Relaxed structures: amorphous SiO2/HfO2 with an oxide layer of 50% Mo and 50% V

Each slab has the added oxide between SiO2 below and HfO2 above. Learned potentials melted, quenched and relaxed it. DFT then relaxed only its middle, for up to 12 steps.

A slab (Hf24Mo4O118Si24V4), relaxed in r2SCAN:
174
Lattice="10.5 0 0 0 10.5 0 0 0 30" pbc="T T F"
O 1.223 1.496 5.134
O 0.797 4.043 5.127
O 8.543 4.627 5.103
O 10.306 6.548 5.125
O 3.434 2.932 5.418
O 5.775 4.204 5.363
O 0.224 9.252 5.462
Si 10.056 5 5.607
Si 1.808 2.898 5.742
Si 1.114 0.074 5.915
Si 7.151 4.893 5.926
O 6.842 6.506 5.959
O 2.092 7.518 5.955
Si 0.482 7.724 6.007
O 2.669 10.062 5.968
Si 4.738 3.371 6.321
O 4.549 8.046 6.264
Si 3.081 8.616 6.602
Si 5.918 7.465 6.896
O 5.706 2.26 7.091
O 10.038 4.964 7.238
O 0.391 0.531 7.283
O 1.788 3.089 7.38
O 7.397 4.171 7.373
O 6.677 8.809 7.377
O 8.363 1.619 7.468
O 4.088 4.281 7.517
O 0.072 7.45 7.582
Si 7.131 2.637 7.858
Si 9.507 0.617 8.091
O 1.87 5.605 8.242
O 5.611 6.534 8.188
O 2.691 8.867 8.168
O 8.942 9.605 8.195
Si 2.647 4.184 8.252
Si 0.286 5.98 8.263
Si 7.537 9.067 8.723
O 9.968 1.044 9.54
O 7.001 2.64 9.46
Si 6.25 6.615 9.649
O 7.436 7.74 9.636
O 6.896 10.253 9.608
Si 2.872 9.428 9.693
O 2.781 3.78 9.803
O 10.198 5.808 9.764
O 4.455 9.596 10.012
O 2.256 0.408 10.076
O 6.995 5.321 10.221
O 9.846 3.313 10.649
O 4.945 6.874 10.564
Si 5.734 10.235 10.734
O 2.225 8.394 10.794
Si 9.77 1.729 10.95
Si 6.927 2.221 11.018
Si 10.135 4.839 11.073
O 5.608 1.285 11.192
Si 2.563 3.987 11.397
O 8.28 1.426 11.492
Si 2.043 0.942 11.622
O 1.134 4.744 11.738
Si 7.244 5.049 11.807
O 0.438 1.137 11.909
O 2.643 2.438 11.948
O 6.832 3.499 11.992
O 3.723 4.953 12.009
O 8.866 5.294 12.032
O 6.187 9.396 12.043
Si 4.617 6.326 12.051
Si 2.53 8.571 12.405
O 2.705 10.235 12.545
O 6.128 5.943 12.635
O 3.784 7.551 12.733
O 1.376 8.161 13.452
O 6.904 0.926 13.765
O 8.062 8.399 13.898
Mo 6.715 9.415 13.857
O 5.391 8.627 14.542
O 7.186 3.565 14.795
Mo 7.102 1.948 15.246
Hf 0.789 7.778 15.29
O 1.635 5.752 15.425
O 1.097 1.001 15.819
O 9.701 6.523 15.83
O 10.089 9.278 15.778
O 7.117 10.087 15.947
O 2.874 3.176 16.174
O 8.631 1.7 16.284
O 5.687 1.751 16.283
O 7.079 6.303 16.348
O 3.683 0.199 16.393
O 0.175 3.606 16.462
V 1.651 4.491 16.497
O 4.441 5.698 16.53
Mo 2.457 1.451 16.686
O 2.021 8.197 16.746
Hf 8.875 10.08 17.014
V 8.683 6.471 17.143
O 5.284 8.351 17.067
Mo 5.539 6.633 17.392
Hf 5.521 10.372 17.358
O 8.812 8.025 17.745
Hf 9.352 2.992 17.859
O 1.713 5.002 18.1
O 7.381 3.437 18.214
O 9.412 5.213 18.229
O 9.795 0.986 18.31
O 2.09 1.4 18.45
O 7.232 10.016 18.516
Hf 2.432 8.377 18.622
O 5.279 1.492 18.761
O 6.782 6.235 18.794
O 4.394 4.455 18.901
O 4.046 7.048 18.924
O 3.958 9.788 19.012
O 0.855 9.616 19.246
V 6.537 2.555 19.436
O 0.775 7.09 19.466
O 0.055 3.11 19.565
Hf 0.57 5.159 19.86
Hf 0.539 1.116 19.965
O 7.739 1.597 20.022
Hf 3.998 0.898 20.369
O 3.211 2.775 20.414
V 4.058 4.25 20.435
Hf 7.565 9.927 20.458
Hf 7.584 6.576 20.564
O 8.838 8.181 20.554
O 6.292 8.27 20.671
O 5.716 3.227 20.782
Hf 4.418 7.557 20.798
Hf 0.385 8.524 20.849
O 2.459 5.23 20.929
O 2.519 8.245 20.865
O 9.322 5.498 20.998
O 9.601 10.497 21.031
O 5.739 0.189 21.108
O 2.168 0.391 21.068
O 5.547 5.753 21.083
O 0.55 1.562 22.701
O 4.056 1.558 22.696
O 7.562 1.558 22.696
O 0.56 6.814 22.71
O 4.066 6.813 22.701
O 7.561 6.811 22.705
O 0.557 4.288 22.899
O 4.06 4.285 22.887
O 7.56 4.284 22.896
O 0.555 9.533 22.902
O 4.056 9.533 22.895
O 7.56 9.53 22.897
Hf 5.809 0.147 23.178
Hf 2.306 0.15 23.184
Hf 9.306 0.15 23.185
Hf 2.311 5.404 23.186
Hf 5.81 5.402 23.184
Hf 9.308 5.403 23.191
Hf 0.556 2.815 24.286
Hf 4.058 2.815 24.278
Hf 7.557 2.811 24.282
Hf 0.557 8.066 24.295
Hf 4.059 8.064 24.288
Hf 7.558 8.063 24.292
O 5.809 1.519 24.648
O 2.306 1.523 24.652
O 9.304 1.52 24.659
O 2.311 3.963 24.707
O 5.805 3.961 24.708
O 9.306 3.962 24.715
O 2.316 6.772 24.66
O 5.809 6.769 24.661
O 9.307 6.771 24.667
O 2.307 9.215 24.716
O 5.808 9.213 24.712
O 9.306 9.214 24.72

A slab (Hf24Mo4O118Si24V4), relaxed in r2SCAN:
174
Lattice="10.5 0 0 0 10.5 0 0 0 30" pbc="T T F"
O 4.267 8.167 5.023
O 5.078 5.465 5.076
O 4.216 2.88 5.151
O 3.462 0.288 5.266
O 1.594 2.156 5.545
O 9.48 2.924 5.463
O 6.843 3.628 5.515
Si 5.203 6.975 5.702
O 1.657 8.867 5.662
Si 3.172 1.799 5.822
Si 5.261 3.991 5.776
O 6.788 7.422 5.804
Si 3.259 9.254 5.773
O 10.28 0.239 5.898
O 8.656 5.58 5.985
O 9.494 8.159 6.034
Si 0.085 1.847 6.094
Si 8.335 3.964 6.09
Si 0.212 9.227 6.385
Si 8.275 7.118 6.466
O 4.516 6.729 7.142
O 3.715 9.208 7.343
O 3.427 1.845 7.433
O 4.916 3.97 7.388
O 0.013 2.103 7.696
O 8.313 3.641 7.67
O 0.104 6.409 7.739
O 0.502 9.185 8.004
O 8.092 7.309 8.086
Si 3.869 7.798 8.141
Si 4.4 2.756 8.362
O 6.848 9.828 8.358
Si 0.745 7.588 8.525
Si 9.313 2.744 8.564
O 2.362 7.375 8.569
O 5.733 1.923 8.757
Si 7.753 8.581 9.025
Si 6.844 0.81 9.095
O 8.28 1.549 9.067
O 4.673 7.811 9.568
O 3.725 3.025 9.798
O 9.828 3.695 9.82
O 8.827 9.534 9.776
O 0.168 7.69 10.079
O 7.139 7.729 10.245
O 2.678 0.585 10.603
O 6.37 0.26 10.655
Si 5.676 7.349 10.73
Si 2.844 2.207 10.88
O 1.462 2.982 10.938
Si 0.353 4.144 11.01
O 1.077 5.625 11.192
O 5.582 5.793 11.226
Si 9.26 10.054 11.214
O 0.334 10.178 11.252
Si 0.925 7.264 11.414
O 2.201 8.374 11.495
O 8.787 1.075 11.598
Si 1.879 9.982 11.553
O 5.613 8.312 12.078
V 6 10.013 12.152
O 3.494 2.32 12.393
O 7.104 3.027 12.358
O 8.601 9.061 12.364
O 10.157 3.935 12.487
Mo 6.531 4.844 12.582
O 4.502 0.039 12.653
Si 7.92 1.702 12.789
O 0.139 7.612 12.814
O 7.901 5.771 12.858
O 2.065 0.11 13.065
O 6.938 0.464 13.287
Si 3.382 1.008 13.345
Si 9.527 8.482 13.613
O 5.641 4.93 14.001
O 8.868 1.906 14.097
Mo 0.484 4.153 14.184
O 1.393 5.57 14.246
O 10.001 9.93 14.31
O 1.656 2.765 14.601
O 4.559 8.554 14.71
O 8.912 7.657 14.846
O 3.614 1.14 14.928
Si 9.477 0.773 15.049
O 9.764 4.293 15.344
V 2.139 1.532 15.896
O 6.149 0.031 15.982
O 0.214 1.376 15.963
O 6.503 2.9 16.182
Mo 5.327 8.967 16.159
O 8.687 0.389 16.418
O 6.654 7.834 16.563
Hf 8.551 7.147 16.745
O 1.732 10.274 16.699
O 7.639 5.348 16.811
O 2.586 2.353 17.149
V 0.104 10.354 17.201
V 6.519 4.186 17.287
Hf 6.983 1.274 17.446
O 10.116 6.016 17.439
O 9.831 8.786 17.401
O 4.204 8.964 17.551
O 5.087 5.003 17.774
O 5.202 1.185 18.109
O 7.117 3.152 18.596
O 0.108 0.25 18.816
O 1.333 4.34 18.798
O 8.09 7.46 19.021
O 7.867 0.137 19.063
Mo 10.442 5.358 19.076
O 2.859 0.275 19.439
O 9.125 4.26 19.426
O 2.871 7.205 19.353
Hf 9.397 9.001 19.548
Hf 4.314 5.651 19.607
O 0.077 7.257 19.588
Hf 4.003 9.007 19.597
O 3.644 3.673 19.678
Hf 4.344 1.762 19.765
O 5.346 7.522 20.026
O 6.092 5.198 20.442
O 5.274 10.313 20.465
O 0.689 2.19 20.724
O 6.006 2.248 20.787
Hf 7.531 3.728 20.752
Hf 7.143 7.041 20.79
Hf 1.535 0.447 20.932
Hf 7.092 0.471 20.922
Hf 1.924 3.722 20.873
O 0.401 9.227 20.945
O 0.657 5.391 20.974
Hf 1.615 7.308 20.953
O 8.114 8.993 21.228
O 8.417 1.994 21.394
O 8.341 5.548 21.439
O 3.164 5.6 21.365
O 2.963 8.936 21.374
O 3.094 1.922 21.456
O 1.907 0.269 23.023
O 7.156 0.266 23.023
O 1.906 3.767 23.024
O 7.154 3.768 23.024
O 1.906 7.268 23.022
O 7.157 7.264 23.022
O 4.434 0.268 23.224
O 9.686 0.265 23.223
O 4.434 3.771 23.223
O 9.684 3.762 23.224
O 4.435 7.268 23.221
O 9.685 7.266 23.22
Hf 3.324 2.019 23.507
Hf 8.573 2.014 23.509
Hf 3.323 5.52 23.508
Hf 8.574 5.515 23.507
Hf 3.324 9.017 23.508
Hf 8.575 9.016 23.507
Hf 0.662 0.264 24.61
Hf 5.909 0.266 24.61
Hf 0.66 3.763 24.61
Hf 5.909 3.768 24.611
Hf 0.659 7.264 24.609
Hf 5.911 7.266 24.609
O 1.957 2.015 24.98
O 4.764 2.02 25.036
O 7.204 2.016 24.979
O 10.016 2.013 25.035
O 1.958 5.518 24.981
O 4.766 5.52 25.034
O 7.208 5.519 24.982
O 10.017 5.514 25.032
O 1.957 9.016 24.98
O 4.766 9.017 25.034
O 7.206 9.019 24.979
O 10.016 9.014 25.034

A slab (Hf24Mo4O118Si24V4), relaxed in r2SCAN:
174
Lattice="10.5 0 0 0 10.5 0 0 0 30" pbc="T T F"
O 6.141 0.869 5.008
O 4.824 8.987 5.129
O 6.362 3.542 5.234
O 5.346 5.989 5.186
O 8.602 1.873 5.295
O 3.577 0.885 5.628
Si 7.016 2.098 5.635
Si 4.957 0.007 5.736
O 0.947 1.643 5.769
O 10.083 3.88 5.758
O 9.335 6.486 5.819
Si 5.143 7.518 5.796
O 1.465 5.712 5.862
Si 9.977 2.309 6.103
Si 5.979 4.816 6.164
Si 10.425 5.354 6.314
O 6.708 7.78 6.276
Si 2.174 0.802 6.449
O 1.809 9.721 6.42
Si 7.979 6.825 6.694
O 3.753 7.246 6.659
O 7.331 5.355 6.883
Si 2.366 6.455 7.013
O 6.782 2.084 7.247
O 5.356 10.391 7.333
O 5.014 4.557 7.445
O 9.706 1.882 7.65
O 1.222 7.476 7.558
Si 1.21 9.049 7.768
O 10.347 5.186 7.929
O 2.41 1.189 8.045
O 8.545 7.534 8.014
O 10.334 9.829 8.043
Si 6.513 0.741 8.104
O 2.702 5.34 8.14
O 7.905 10.429 8.123
Si 9.359 0.531 8.484
Si 4.13 4.897 8.761
O 2.08 9.41 9.118
Si 2.444 0.456 9.488
Si 10.329 5.003 9.531
O 6.237 1.043 9.649
O 4.531 6.22 9.626
Si 8.367 7.146 9.569
O 4.116 3.659 9.799
O 8.906 5.663 9.933
O 9.405 1.011 10.024
O 10.467 3.474 9.991
O 6.846 7.061 10.051
O 3.865 0.453 10.205
O 1.423 1.286 10.427
O 0.908 5.887 10.399
O 9.101 8.341 10.38
Si 10.498 2.012 10.695
Si 5.602 6.409 10.822
Si 5.259 0.811 10.906
Si 4.644 3.669 11.356
O 5.705 4.915 11.493
O 5.26 2.221 11.703
Si 0.894 6.566 11.867
O 1.769 7.953 11.891
O 5.744 10.128 11.907
O 5.282 7.5 11.983
Si 9.204 8.395 12.001
O 10.205 2.178 12.268
O 3.381 3.876 12.328
O 9.911 6.976 12.411
O 2.704 0.002 12.459
O 10.2 9.573 12.482
O 7.719 8.516 12.618
Si 6.115 8.738 12.641
O 1.555 5.628 12.97
Mo 1.561 9.426 13.033
Si 2.495 4.455 13.532
Hf 0.049 2.121 14.185
O 1.538 3.4 14.238
O 5.714 8.711 14.239
O 0.879 0.387 14.337
O 6.538 3.766 14.594
O 3.539 5.112 14.619
O 2.161 8.831 14.582
O 8.905 1.815 15.258
O 3.726 0.645 15.518
O 5.748 6.207 15.62
V 5.701 7.955 15.817
Mo 5.809 4.243 16.024
V 3.297 6.087 16.094
Hf 1.959 10.426 16.086
O 3.872 7.695 16.193
O 6.648 1.075 16.327
O 1.018 1.891 16.417
O 4.767 2.881 16.442
O 1.671 6.157 16.449
O 7.18 8.149 16.54
V 8.443 0.983 16.741
O 9.389 10.082 16.692
O 9.737 7.311 16.831
Mo 4.936 0.743 16.944
O 5.221 9.5 16.99
O 1.497 8.703 17.091
O 7.092 4.224 17.268
O 3.996 5.173 17.344
O 10.157 4.28 17.471
V 0.684 7.356 17.599
O 2.89 0.213 17.847
O 9.094 2.143 17.847
Mo 0.657 2.86 17.917
Hf 8.491 8.552 18.145
O 7.688 10.481 18.38
O 2.149 3.626 18.468
O 4.922 1.264 18.66
Hf 8.431 4.068 18.824
O 8.074 6.582 18.794
O 0.806 1.336 19.048
O 1.319 6.33 19.053
O 10.343 8.34 19.074
O 4.203 6.918 19.191
Hf 3.233 5.269 19.369
O 7.326 2.465 19.611
Hf 3.265 0.224 19.793
O 10.19 3.541 19.877
O 4.549 4.058 20.211
O 7.799 8.833 20.19
Hf 7.44 0.379 20.302
O 4.864 9.649 20.287
O 7.503 4.745 20.513
O 2.317 8.991 20.481
Hf 7.697 6.856 20.718
Hf 0.841 7.515 20.676
Hf 0.391 2.001 20.871
Hf 4.178 7.904 20.865
Hf 6.161 3.295 20.989
O 9.248 0.951 21.23
O 2.303 1.301 21.241
O 2.519 6.392 21.259
O 9.593 6.62 21.34
O 5.97 1.289 21.369
O 5.802 6.73 21.386
O 0.628 2.541 22.987
O 4.122 2.544 22.985
O 7.63 2.541 22.983
O 0.627 7.79 22.982
O 4.122 7.793 22.982
O 7.63 7.791 22.979
O 0.631 0.014 23.176
O 4.13 0.018 23.175
O 7.631 0.016 23.177
O 0.632 5.263 23.177
O 4.129 5.267 23.176
O 7.632 5.265 23.171
Hf 2.379 1.135 23.469
Hf 5.881 1.133 23.468
Hf 9.382 1.132 23.469
Hf 2.38 6.384 23.468
Hf 5.882 6.383 23.463
Hf 9.382 6.382 23.464
Hf 0.631 3.797 24.57
Hf 4.13 3.8 24.568
Hf 7.632 3.799 24.564
Hf 0.63 9.046 24.566
Hf 4.129 9.049 24.566
Hf 7.631 9.045 24.564
O 2.379 2.508 24.941
O 5.879 2.508 24.936
O 9.381 2.505 24.939
O 2.378 7.757 24.937
O 5.88 7.756 24.931
O 9.38 7.754 24.934
O 2.383 4.95 24.998
O 5.883 4.948 24.991
O 9.379 4.948 24.993
O 2.381 10.199 24.995
O 5.88 10.197 24.994
O 9.381 10.195 24.996

A slab (Hf24Mo4O118Si24V4), relaxed in r2SCAN:
174
Lattice="10.5 0 0 0 10.5 0 0 0 30" pbc="T T F"
O 1.266 4.502 5.082
O 0.423 7.21 5.191
O 9.204 5.132 5.259
O 2.024 1.841 5.408
O 6.231 4.824 5.447
O 7.524 7.031 5.516
O 1.295 9.807 5.476
Si 0.225 5.643 5.647
O 9.134 9.117 5.63
O 6.347 9.361 5.597
O 3.734 3.728 5.791
Si 2.143 3.384 5.911
Si 7.704 5.474 5.854
Si 0.193 8.676 5.916
O 3.873 10.435 5.999
Si 2.305 0.413 6.141
Si 7.675 8.526 6.078
Si 4.957 4.532 6.476
Si 5.14 9.681 6.673
O 4.251 5.845 7.114
O 0.579 5.734 7.241
O 7.866 5.01 7.402
O 4.654 8.32 7.412
O 1.551 3.405 7.453
O 0.396 8.59 7.507
O 2.048 0.667 7.725
O 5.615 3.677 7.693
O 7.579 8.41 7.703
O 5.914 10.472 7.874
O 7.849 2.363 8.142
Si 7.139 3.821 8.222
Si 4.088 7.032 8.202
Si 1.022 4.642 8.365
O 2.556 7.418 8.552
Si 7.001 9.549 8.697
Si 1.189 8.236 8.855
O 8.158 0.03 9.194
O 10.221 4.67 9.349
Si 2.148 0.566 9.351
O 2.256 4.894 9.404
Si 7.662 1.527 9.543
O 4.858 6.615 9.553
O 0.174 7.337 9.734
O 1.656 9.555 9.682
O 7.137 4.208 9.773
O 6.301 8.854 9.951
O 3.58 0.936 10.084
O 1.093 1.602 10.05
O 6.124 1.604 10.09
Si 10.177 5.959 10.411
O 8.607 1.914 10.753
O 8.627 6.081 10.851
Si 2.215 4.896 11.047
Si 4.872 1.236 11.06
Si 7.465 4.987 11.132
Si 4.824 6.451 11.17
O 0.795 5.523 11.511
Si 6.036 9.035 11.53
Si 1.226 2.193 11.559
O 2.341 3.367 11.574
O 3.429 5.786 11.586
O 6.09 5.591 11.656
O 5.033 7.852 11.946
O 5.258 10.386 11.856
Si 8.855 2.625 12.148
O 10.418 2.914 12.126
O 7.517 9.07 12.225
O 4.725 2.296 12.293
O 7.999 3.976 12.27
O 1.503 0.926 12.581
O 10.048 7.454 12.559
Mo 8.83 8.273 13.325
O 8.497 1.679 13.381
O 4.374 4.429 13.75
V 4.592 2.914 14.024
O 7.874 7.076 14.187
V 1.641 1.04 14.368
O 2.992 2.053 14.402
O 9.647 9.259 14.574
O 6.274 2.462 14.678
Si 7.724 1.697 14.798
O 0.429 1.974 14.978
O 6.688 5.002 15.204
O 7.624 0.225 15.374
O 1.885 10.164 15.408
O 1.249 6.785 15.675
O 8.366 2.763 15.923
O 4.503 3.279 15.992
Mo 7.261 6.463 16.161
O 1.45 3.939 16.411
O 5.897 7.413 16.354
O 8.681 7.551 16.517
Hf 8.831 9.589 16.538
Hf 6.399 3.597 16.642
Hf 10.207 2.775 16.879
Mo 1.468 5.788 17.006
O 3.878 8.949 16.995
V 2.769 10.068 17.03
O 9.909 0.788 17.054
O 3.464 1.108 17.143
O 3.384 5.524 17.137
Hf 3.179 3.106 17.523
O 7.45 5.2 17.583
O 10.301 5.612 17.732
O 7.219 9.836 17.771
O 6.367 2.01 18.121
O 1.193 2.133 18.268
O 9.707 9.072 18.332
O 4.941 4.152 18.372
O 2.102 6.972 18.469
O 1.771 9.698 18.514
O 9.142 3.303 18.563
O 5.129 6.905 18.847
V 6.678 0.448 18.937
O 2.132 4.469 18.883
Hf 0.108 0.371 18.959
Mo 3.716 5.835 19.091
O 5.138 10.273 19.12
Hf 9.064 5.426 19.374
O 8.592 0.585 19.494
O 7.821 6.925 19.635
O 3.478 2.324 19.666
Hf 5.354 3.084 20.093
O 10.357 7.056 20.137
Hf 1.616 8.195 20.125
Hf 8.801 8.525 20.083
Hf 1.564 3.041 20.189
Hf 5.035 8.546 20.196
Hf 8.606 2.453 20.359
O 0.088 1.721 20.531
O 7.268 4.187 20.471
O 3.318 7.025 20.514
O 6.692 1.62 20.565
O 10.382 4.344 20.641
O 3.951 4.664 20.615
O 6.922 9.377 20.614
O 3.377 9.489 20.716
O 0.139 9.597 20.672
O 1.768 3.184 22.289
O 5.271 3.176 22.292
O 8.768 3.179 22.289
O 1.763 8.43 22.289
O 5.269 8.427 22.294
O 8.759 8.43 22.292
O 1.768 0.454 22.49
O 5.268 0.451 22.497
O 8.766 0.455 22.493
O 1.766 5.707 22.475
O 5.265 5.7 22.482
O 8.763 5.704 22.479
Hf 0.014 4.589 22.767
Hf 3.514 4.587 22.773
Hf 7.015 4.585 22.773
Hf 0.015 9.84 22.778
Hf 3.516 9.84 22.785
Hf 7.017 9.837 22.786
Hf 1.768 1.926 23.875
Hf 5.27 1.922 23.879
Hf 8.77 1.925 23.877
Hf 1.764 7.17 23.868
Hf 5.266 7.168 23.873
Hf 8.764 7.169 23.871
O 0.017 3.215 24.24
O 3.515 3.213 24.244
O 7.02 3.213 24.247
O 0.011 8.459 24.243
O 3.511 8.458 24.247
O 0.019 0.774 24.306
O 3.517 0.774 24.311
O 7.019 0.772 24.314
O 0.016 6.019 24.294
O 3.512 6.018 24.299
O 7.015 6.016 24.299
O 7.014 8.457 24.252

A slab (Hf24Mo4O118Si24V4), relaxed in r2SCAN:
174
Lattice="10.5 0 0 0 10.5 0 0 0 31" pbc="T T F"
O 4.432 2.27 5.495
O 1.666 3.479 5.612
O 6.175 0.134 5.781
O 9.395 3.806 5.84
O 7.003 2.709 5.913
Si 5.783 1.675 6.222
Si 3.135 2.977 6.228
O 8.606 9.774 6.164
O 6.801 7.912 6.437
O 7.207 5.324 6.455
O 0.163 8.031 6.487
Si 0.353 3.848 6.564
Si 7.929 3.869 6.566
Si 7.053 9.508 6.607
O 0.58 0.2 6.721
O 3.737 4.37 6.793
O 2.503 6.864 6.94
Si 10.016 9.482 6.904
O 2.725 1.775 7.234
O 0.433 5.36 7.18
Si 6.63 6.561 7.342
Si 0.928 6.899 7.393
Si 3.577 5.791 7.539
O 5.041 6.431 7.631
Si 1.262 1.297 7.724
O 0.365 2.667 7.71
O 5.627 1.62 7.857
O 8.175 3.65 8.153
O 6.676 9.743 8.18
O 9.646 9.429 8.472
O 7.392 6.573 8.787
Si 6.426 0.661 8.915
O 0.65 7.372 8.948
O 2.892 5.455 8.971
O 1.536 0.612 9.152
O 7.923 1.244 9.177
Si 7.747 2.829 9.477
Si 10.198 8.457 9.654
O 6.186 3.092 9.956
O 3.525 2.253 10.219
O 5.799 0.448 10.394
Si 3.444 5.91 10.404
Si 7.737 6.781 10.355
O 4.149 7.399 10.413
O 9.043 7.683 10.436
Si 2.115 1.447 10.515
O 0.611 9.175 10.731
O 8.656 3.041 10.771
Si 4.768 3.166 10.781
O 4.496 4.754 10.79
O 1.074 2.567 11.106
O 7.955 5.425 11.177
O 6.571 7.47 11.187
O 2.31 5.996 11.555
O 2.264 0.342 11.698
Si 5.111 7.82 11.692
O 7.99 9.975 11.733
Si 6.446 10.402 11.8
Si 8.439 4.123 11.951
Si 1.359 9.542 12.092
O 5.293 9.338 12.23
O 4.946 2.773 12.348
Si 0.409 2.976 12.545
O 9.929 4.298 12.553
O 2.344 8.411 12.663
Si 2.798 6.893 12.825
O 4.433 6.945 12.901
O 6.691 1.029 13.027
O 9.963 1.788 13.089
O 7.354 3.613 13.063
O 0.214 9.689 13.202
Hf 9.022 0.072 13.376
Si 6.16 2.547 13.383
O 1.635 3.495 13.521
O 2.167 6.177 14.113
O 7.974 8.55 14.119
O 4.616 0.171 14.922
O 5.666 2.537 14.935
Mo 1.916 4.593 15.042
O 8.84 10.482 15.414
O 3.41 4.048 15.508
O 0.44 3.473 15.719
V 8.254 8.575 15.723
O 1.117 0.191 15.829
O 8.376 2.481 15.77
O 9.942 8.203 16.046
Mo 4.873 1.277 16.165
O 5.885 4.985 16.165
V 9.45 3.507 16.508
O 1.454 5.668 16.511
O 7.233 7.288 16.461
O 8.778 5.096 16.686
V 0.456 9.578 16.76
O 7.15 9.633 16.889
O 3.381 1.794 16.985
O 3.956 7.383 17.003
Hf 8.242 0.84 17.192
O 4.509 10.087 17.331
Mo 6.979 5.357 17.361
O 6.3 1.577 17.467
Hf 5.568 8.358 17.516
O 1.838 8.995 17.716
Hf 2.292 6.831 17.833
O 9.924 10.35 17.881
O 9.58 2.583 17.97
O 6.958 3.908 18.368
Hf 3.027 0.258 18.52
O 6.105 6.504 18.573
O 3.12 5.417 18.974
O 0.601 6.896 19.082
O 8.075 0.846 19.401
O 5.511 8.755 19.477
O 4.655 0.998 19.606
O 1.328 1.095 19.574
Hf 6.329 2.259 19.668
O 8.537 6.158 19.703
Hf 9.94 2.167 19.957
O 8.601 8.585 20.095
O 3.01 9.477 20.103
O 5.211 3.81 20.342
Hf 6.916 7.396 20.307
V 10.078 7.37 20.31
Mo 3.638 4.753 20.602
O 7.979 3.011 20.655
O 10.321 3.86 20.653
O 0.418 8.686 21.01
O 2.543 3.579 21.068
Hf 4.846 10.091 21.14
Hf 8.599 4.809 21.246
Hf 8.145 10.219 21.227
Hf 1.509 10.378 21.231
O 6.479 0.958 21.486
O 10.021 0.806 21.558
O 3.438 6.18 21.623
O 6.848 6.033 21.69
O 10.088 6.317 21.682
O 6.614 8.941 21.651
O 3.226 0.716 21.824
O 1.414 4.927 23.361
O 4.913 4.929 23.359
O 8.422 4.928 23.361
O 1.415 10.177 23.36
O 4.916 10.181 23.36
O 8.422 10.177 23.361
O 1.414 2.205 23.557
O 4.911 2.208 23.553
O 8.412 2.205 23.558
O 1.411 7.455 23.56
O 4.911 7.457 23.557
O 8.408 7.454 23.559
Hf 3.162 1.093 23.844
Hf 6.661 1.095 23.845
Hf 10.163 1.092 23.844
Hf 3.16 6.344 23.846
Hf 6.659 6.344 23.847
Hf 10.16 6.342 23.847
Hf 1.414 3.679 24.945
Hf 4.912 3.679 24.944
Hf 8.415 3.679 24.945
Hf 1.412 8.929 24.946
Hf 4.912 8.93 24.945
Hf 8.412 8.928 24.946
O 3.162 4.975 25.318
O 6.663 4.973 25.316
O 10.164 4.973 25.32
O 3.161 10.224 25.317
O 6.663 10.224 25.315
O 10.164 10.222 25.318
O 3.164 2.533 25.37
O 6.66 2.534 25.37
O 10.163 2.533 25.368
O 3.162 7.784 25.371
O 6.657 7.783 25.373
O 10.159 7.782 25.37
